Relaxed structures: Pnma Pt3Ge2(100) on Fm-3m Ag(111)

2 cells of Pt3Ge2(100) on 14 of Ag(111), with [010] along [2-31]; the film is strained by +0.9% and −3.8% in the plane and +1.8% along its normal. The learned potential PET-MAD placed the film on the substrate, for up to three pairs of terminations. DFT then relaxed up to 6 Å on each side of the interface, with the rest of the substrate held and the rest of the film rigid, and the same atoms of each slab alone.

The interface (70 Ag, 32 Ge and 48 Pt atoms), relaxed in r2SCAN+rVV10:
150
Lattice="-1.4434 7.5003 0 -12.9909 -2.5001 0 0 0 35.84" pbc="T T F"
Ag -12.99 -0.834 6.748
Ag -10.103 -0.834 6.748
Ag -7.216 -0.834 6.748
Ag -11.546 1.666 6.748
Ag -8.659 1.666 6.748
Ag -5.772 1.666 6.748
Ag -2.886 1.666 6.748
Ag -12.99 4.166 6.748
Ag -10.103 4.166 6.748
Ag -7.216 4.166 6.748
Ag -4.329 4.166 6.748
Ag -1.442 4.166 6.748
Ag -5.772 6.666 6.748
Ag -2.886 6.666 6.748
Ag -11.546 -0.004 9.107
Ag -8.659 -0.004 9.107
Ag -5.773 -0.004 9.107
Ag -2.886 -0.004 9.107
Ag -12.99 2.496 9.107
Ag -10.103 2.496 9.107
Ag -7.216 2.496 9.107
Ag -4.329 2.496 9.107
Ag -1.442 2.496 9.107
Ag -11.546 4.996 9.107
Ag -8.659 4.996 9.107
Ag -5.773 4.996 9.107
Ag -2.886 4.996 9.107
Ag -1.442 7.497 9.107
Ag -11.547 -1.667 11.457
Ag -8.661 -1.667 11.457
Ag -12.991 0.833 11.457
Ag -10.104 0.833 11.457
Ag -7.217 0.833 11.457
Ag -4.33 0.833 11.457
Ag -1.443 0.833 11.457
Ag -11.547 3.333 11.457
Ag -8.661 3.334 11.457
Ag -5.774 3.334 11.457
Ag -2.887 3.334 11.457
Ag -7.217 5.834 11.457
Ag -4.33 5.834 11.457
Ag -1.443 5.834 11.457
Ag -7.21 -0.856 13.764
Ag -12.998 -0.806 13.8
Ag -10.098 -0.807 13.789
Ag -11.534 1.68 13.836
Ag -8.661 1.689 13.85
Ag -5.795 1.661 13.839
Ag -2.895 1.669 13.81
Ag -13.016 4.148 13.781
Ag -10.123 4.144 13.815
Ag -4.318 4.156 13.839
Ag -1.435 4.155 13.838
Ag -5.765 6.629 13.751
Ag -2.88 6.637 13.764
Ag -7.217 4.15 13.854
Ag -2.863 -0.05 16.029
Ag -11.672 5.042 16.049
Ag -5.671 -0.105 16.073
Ag -8.51 0.009 16.101
Ag -0.051 0.083 16.068
Ag -8.77 4.95 16.128
Ag -11.542 0.031 16.151
Ag -12.945 2.486 16.23
Ag -4.387 2.489 16.181
Ag -1.524 2.507 16.224
Ag -5.748 4.948 16.185
Ag -2.788 5.013 16.212
Ag -7.221 2.54 16.333
Ag -10.096 2.462 16.361
Pt -12.997 -0.683 18.437
Pt -9.87 -0.04 18.394
Pt -6.658 0.684 18.419
Pt -3.199 1.311 18.366
Pt -13.951 3.886 18.421
Pt -10.534 4.573 18.386
Pt -7.391 5.295 18.44
Pt -4.244 5.891 18.37
Ge -10.223 2.269 19.133
Ge -3.742 3.589 19.054
Ge -13.472 1.616 19.19
Ge -6.991 2.984 19.209
Ge -11.087 -1.869 19.485
Ge -7.91 -1.113 19.531
Ge -4.65 -0.389 19.475
Ge -1.393 0.081 19.521
Pt -5.045 1.902 20.542
Pt -11.549 0.577 20.593
Pt -8.403 1.218 20.599
Pt -1.876 2.465 20.595
Pt -12.072 3.354 20.56
Pt -8.892 4.005 20.605
Pt -5.572 4.673 20.583
Pt -2.459 5.227 20.581
Pt -10.965 -1.75 22.004
Pt -8.047 -1.164 22.043
Pt -4.474 -0.452 21.994
Pt -1.55 0.078 22.032
Ge -13.082 -0.379 22.447
Ge -6.585 0.898 22.435
Ge -13.873 3.705 22.429
Ge -7.363 4.989 22.444
Ge -9.902 0.573 22.592
Ge -3.408 1.841 22.573
Ge -10.564 4.017 22.584
Ge -4.07 5.284 22.593
Pt -12.027 1.951 22.979
Pt -8.431 2.653 23.002
Pt -5.529 3.213 22.976
Pt -1.937 3.897 22.999
Pt -11.429 -0.339 24.474
Pt -8.142 0.295 24.493
Pt -4.933 0.911 24.474
Pt -1.647 1.545 24.493
Pt -12.33 4.309 24.474
Pt -9.033 4.942 24.495
Pt -5.834 5.559 24.474
Pt -2.538 6.192 24.495
Ge -11.865 1.985 25.477
Ge -8.594 2.618 25.524
Ge -5.369 3.235 25.477
Ge -2.099 3.868 25.524
Ge -12.753 -2.07 25.829
Ge -9.519 -1.45 25.78
Ge -6.258 -0.82 25.829
Ge -3.024 -0.2 25.78
Pt -13.18 0.205 26.75
Pt -9.959 0.827 26.73
Pt -6.684 1.456 26.75
Pt -3.463 2.077 26.73
Pt -13.739 3.156 26.748
Pt -10.532 3.771 26.726
Pt -7.244 4.406 26.748
Pt -4.037 5.021 26.726
Pt -12.518 -2.027 28.407
Pt -9.755 -1.498 28.374
Pt -6.022 -0.777 28.407
Pt -3.26 -0.248 28.374
Ge -8.211 0.504 28.704
Ge -1.716 1.754 28.704
Ge -9.019 4.716 28.693
Ge -2.523 5.966 28.693
Ge -11.54 0.366 28.802
Ge -5.045 1.617 28.802
Ge -12.168 3.609 28.808
Ge -5.672 4.859 28.808
Pt -13.742 1.624 29.048
Pt -9.968 2.353 29.04
Pt -7.247 2.874 29.048
Pt -3.472 3.603 29.04

The strained slab of Pnma Pt3Ge2(100) alone (32 Ge and 48 Pt atoms), relaxed in r2SCAN+rVV10:
80
Lattice="-1.4434 7.5003 0 -12.9909 -2.5001 0 0 0 24" pbc="T T F"
Pt -9.777 -0.034 6.716
Pt -3.279 1.216 6.717
Pt -10.667 4.646 6.715
Pt -4.17 5.896 6.716
Pt -13.032 -0.644 6.852
Pt -6.538 0.606 6.853
Pt -13.935 4 6.852
Pt -7.443 5.25 6.853
Ge -10.219 2.307 7.225
Ge -3.724 3.556 7.226
Ge -13.481 1.679 7.463
Ge -6.987 2.929 7.463
Ge -11.1 -1.757 7.788
Ge -7.917 -1.134 7.812
Ge -4.605 -0.507 7.787
Ge -1.419 0.115 7.811
Pt -11.51 0.644 8.864
Pt -8.422 1.238 8.874
Pt -5.015 1.894 8.863
Pt -1.925 2.488 8.875
Pt -12.033 3.369 8.859
Pt -8.95 3.972 8.882
Pt -5.54 4.619 8.859
Pt -2.453 5.222 8.882
Pt -10.967 -1.727 10.285
Pt -8.046 -1.161 10.314
Pt -4.471 -0.477 10.284
Pt -1.55 0.089 10.313
Ge -13.085 -0.36 10.689
Ge -6.589 0.89 10.689
Ge -13.871 3.721 10.687
Ge -7.376 4.972 10.687
Ge -9.891 0.575 10.851
Ge -3.395 1.824 10.85
Ge -10.559 4.04 10.855
Ge -4.064 5.291 10.854
Pt -12.021 1.961 11.254
Pt -8.42 2.653 11.284
Pt -5.524 3.212 11.254
Pt -1.926 3.903 11.284
Pt -11.428 -0.336 12.746
Pt -4.933 0.914 12.746
Pt -12.329 4.312 12.747
Pt -5.834 5.562 12.747
Pt -8.141 0.298 12.766
Pt -1.646 1.548 12.766
Pt -9.033 4.945 12.767
Pt -2.537 6.195 12.767
Ge -11.864 1.988 13.75
Ge -5.369 3.237 13.75
Ge -8.594 2.621 13.796
Ge -2.098 3.871 13.796
Ge -12.753 -2.067 14.101
Ge -9.519 -1.447 14.052
Ge -6.257 -0.817 14.101
Ge -3.023 -0.197 14.052
Pt -13.179 0.209 15.022
Pt -9.958 0.83 15.002
Pt -6.684 1.459 15.022
Pt -3.463 2.08 15.002
Pt -13.738 3.159 15.02
Pt -10.531 3.774 14.998
Pt -7.243 4.409 15.02
Pt -4.036 5.024 14.998
Pt -9.754 -1.495 16.647
Pt -3.259 -0.245 16.647
Pt -12.517 -2.024 16.679
Pt -6.021 -0.774 16.679
Ge -8.21 0.507 16.977
Ge -1.715 1.757 16.977
Ge -9.018 4.719 16.965
Ge -2.522 5.969 16.965
Ge -11.539 0.369 17.075
Ge -5.044 1.62 17.075
Ge -12.167 3.612 17.08
Ge -5.671 4.862 17.08
Pt -13.742 1.627 17.32
Pt -9.967 2.356 17.313
Pt -7.246 2.877 17.32
Pt -3.471 3.606 17.313

The interface (70 Ag, 32 Ge and 48 Pt atoms), relaxed in r2SCAN+rVV10:
150
Lattice="-1.4434 7.5003 0 -12.9909 -2.5001 0 0 0 35.84" pbc="T T F"
Ag -12.99 -0.834 6.798
Ag -10.103 -0.834 6.798
Ag -7.216 -0.834 6.798
Ag -11.546 1.666 6.798
Ag -8.659 1.666 6.798
Ag -5.772 1.666 6.798
Ag -2.886 1.666 6.798
Ag -12.99 4.166 6.798
Ag -10.103 4.166 6.798
Ag -7.216 4.166 6.798
Ag -4.329 4.166 6.798
Ag -1.442 4.166 6.798
Ag -5.772 6.666 6.798
Ag -2.886 6.666 6.798
Ag -11.546 -0.004 9.157
Ag -8.659 -0.004 9.157
Ag -5.773 -0.004 9.157
Ag -2.886 -0.004 9.157
Ag -12.99 2.496 9.157
Ag -10.103 2.496 9.157
Ag -7.216 2.496 9.157
Ag -4.329 2.496 9.157
Ag -1.442 2.496 9.157
Ag -11.546 4.996 9.157
Ag -8.659 4.996 9.157
Ag -5.773 4.996 9.157
Ag -2.886 4.996 9.157
Ag -1.442 7.497 9.157
Ag -11.547 -1.667 11.507
Ag -8.661 -1.667 11.507
Ag -12.991 0.833 11.507
Ag -10.104 0.833 11.507
Ag -7.217 0.833 11.507
Ag -4.33 0.833 11.507
Ag -1.443 0.833 11.507
Ag -11.547 3.333 11.507
Ag -8.661 3.334 11.507
Ag -5.774 3.334 11.507
Ag -2.887 3.334 11.507
Ag -7.217 5.834 11.507
Ag -4.33 5.834 11.507
Ag -1.443 5.834 11.507
Ag -13.023 -0.865 13.796
Ag -7.221 -0.859 13.845
Ag -11.544 1.695 13.846
Ag -5.815 1.694 13.827
Ag -2.926 1.665 13.8
Ag -5.757 6.629 13.801
Ag -2.857 6.634 13.838
Ag -10.095 -0.859 13.858
Ag -8.67 1.686 13.88
Ag -12.963 4.159 13.896
Ag -10.096 4.169 13.919
Ag -7.209 4.17 13.943
Ag -4.322 4.187 13.898
Ag -1.433 4.183 13.873
Ag -11.655 0 16.022
Ag -5.674 -0.019 16.031
Ag -2.837 -0.037 16.072
Ag -4.366 2.549 16.134
Ag -1.517 2.49 16.078
Ag -8.64 0.002 16.154
Ag -14.42 4.954 16.195
Ag -13.005 2.5 16.314
Ag -10.139 2.495 16.287
Ag -7.227 2.514 16.32
Ag -11.544 5.012 16.343
Ag -8.649 5.001 16.292
Ag -5.764 5.003 16.35
Ag -2.881 4.99 16.324
Pt -3.996 0.974 18.349
Pt -13.227 -0.819 18.377
Pt -10.406 -0.302 18.372
Pt -6.827 0.48 18.39
Ge -8.267 -1.558 18.736
Ge -1.799 -0.292 18.673
Ge -8.944 1.729 18.741
Ge -2.421 2.963 18.674
Ge -12.259 1.505 18.819
Ge -5.755 2.779 18.845
Ge -6.428 6.163 18.819
Pt -10.754 3.578 18.901
Pt -7.935 4.078 18.924
Pt -4.249 4.808 18.923
Ge -12.925 4.883 18.861
Pt -1.461 5.358 18.913
Pt -9.912 -1.735 20.719
Pt -6.695 -1.11 20.73
Pt -3.415 -0.469 20.69
Pt -0.229 0.136 20.739
Pt -10.511 1.276 20.703
Pt -3.982 2.519 20.699
Pt -0.799 3.151 20.718
Pt -7.286 1.908 20.754
Ge -4.433 4.777 21.64
Ge -10.932 3.52 21.665
Ge -7.711 4.151 21.739
Ge -1.222 5.391 21.724
Ge -11.846 -0.542 21.915
Ge -5.333 0.717 21.916
Ge -8.621 0.083 21.959
Ge -2.123 1.332 21.961
Pt -6.31 5.898 22.949
Pt -12.269 1.787 22.952
Pt -9.081 2.398 22.987
Pt -5.756 3.045 22.95
Pt -2.585 3.649 22.981
Pt -12.819 4.643 22.953
Pt -9.627 5.262 22.985
Pt -3.139 6.507 22.981
Pt -11.686 -0.506 24.439
Pt -5.19 0.744 24.439
Pt -8.764 0.055 24.477
Pt -2.269 1.305 24.477
Ge -7.308 2.125 24.877
Ge -0.812 3.375 24.877
Ge -8.085 6.169 24.871
Ge -1.589 7.419 24.871
Ge -10.609 1.799 24.997
Ge -4.114 3.049 24.997
Ge -11.271 5.246 24.993
Ge -4.776 6.496 24.993
Pt -12.719 3.18 25.415
Pt -6.223 4.43 25.415
Pt -9.168 3.866 25.466
Pt -2.672 5.116 25.466
Pt -11.623 -1.92 26.855
Pt -8.282 -1.281 26.897
Pt -5.128 -0.67 26.855
Pt -1.787 -0.031 26.897
Pt -12.153 0.819 26.859
Pt -8.815 1.469 26.895
Pt -5.657 2.069 26.859
Pt -2.319 2.719 26.895
Ge -12.579 3.204 27.906
Ge -6.083 4.454 27.906
Ge -9.296 3.845 27.987
Ge -2.801 5.096 27.987
Ge -10.223 -0.228 28.291
Ge -3.728 1.022 28.291
Ge -6.963 0.4 28.418
Ge -0.468 1.65 28.418
Pt -10.692 2.096 28.967
Pt -7.388 2.741 29.037
Pt -4.197 3.346 28.967
Pt -0.892 3.991 29.037
Pt -11.248 4.941 28.971
Pt -7.924 5.574 29.04
Pt -4.753 6.191 28.971
Pt -1.429 6.824 29.04

The strained slab of Pnma Pt3Ge2(100) alone (32 Ge and 48 Pt atoms), relaxed in r2SCAN+rVV10:
80
Lattice="-1.4434 7.5003 0 -12.9909 -2.5001 0 0 0 24" pbc="T T F"
Pt -13.274 -0.816 6.694
Pt -10.453 -0.273 6.677
Pt -6.779 0.434 6.694
Pt -3.957 0.977 6.677
Ge -8.29 -1.584 6.917
Ge -1.795 -0.335 6.916
Ge -8.931 1.747 6.917
Ge -2.436 2.998 6.916
Ge -12.265 1.497 7.024
Ge -5.769 2.747 7.025
Ge -12.922 4.912 7.025
Ge -6.427 6.162 7.026
Pt -10.739 3.561 7.346
Pt -4.244 4.811 7.346
Pt -7.959 4.096 7.378
Pt -1.463 5.346 7.377
Pt -9.93 -1.718 8.991
Pt -6.718 -1.099 9.021
Pt -3.434 -0.468 8.991
Pt -0.223 0.151 9.021
Pt -10.504 1.263 8.992
Pt -7.291 1.88 9.021
Pt -4.008 2.513 8.991
Pt -0.796 3.13 9.021
Ge -10.942 3.522 9.922
Ge -4.446 4.772 9.922
Ge -7.72 4.142 9.982
Ge -1.225 5.392 9.982
Ge -11.844 -0.54 10.188
Ge -8.633 0.078 10.231
Ge -5.348 0.71 10.188
Ge -2.137 1.328 10.231
Pt -12.279 1.791 11.233
Pt -5.784 3.041 11.233
Pt -12.826 4.636 11.233
Pt -6.33 5.886 11.233
Pt -9.087 2.4 11.266
Pt -2.591 3.65 11.266
Pt -9.637 5.254 11.264
Pt -3.141 6.504 11.264
Pt -11.698 -0.51 12.715
Pt -5.203 0.74 12.715
Pt -8.777 0.051 12.754
Pt -2.282 1.301 12.754
Ge -8.098 6.165 13.147
Ge -1.602 7.415 13.147
Ge -7.32 2.121 13.154
Ge -0.825 3.371 13.154
Ge -10.622 1.796 13.273
Ge -4.126 3.046 13.273
Ge -11.284 5.242 13.269
Ge -4.788 6.492 13.269
Pt -12.731 3.176 13.691
Pt -9.18 3.862 13.742
Pt -6.236 4.426 13.691
Pt -2.685 5.112 13.742
Pt -11.636 -1.924 15.131
Pt -5.141 -0.673 15.131
Pt -12.165 0.815 15.136
Pt -5.67 2.065 15.136
Pt -8.295 -1.284 15.173
Pt -1.799 -0.034 15.173
Pt -8.828 1.465 15.171
Pt -2.332 2.715 15.171
Ge -12.591 3.201 16.182
Ge -6.096 4.451 16.182
Ge -9.309 3.842 16.263
Ge -2.813 5.092 16.263
Ge -10.236 -0.232 16.567
Ge -3.741 1.018 16.567
Ge -6.976 0.397 16.694
Ge -0.481 1.647 16.694
Pt -10.705 2.092 17.243
Pt -4.209 3.343 17.243
Pt -11.261 4.937 17.248
Pt -4.766 6.187 17.248
Pt -7.401 2.737 17.314
Pt -0.905 3.987 17.314
Pt -7.937 5.57 17.317
Pt -1.442 6.82 17.317
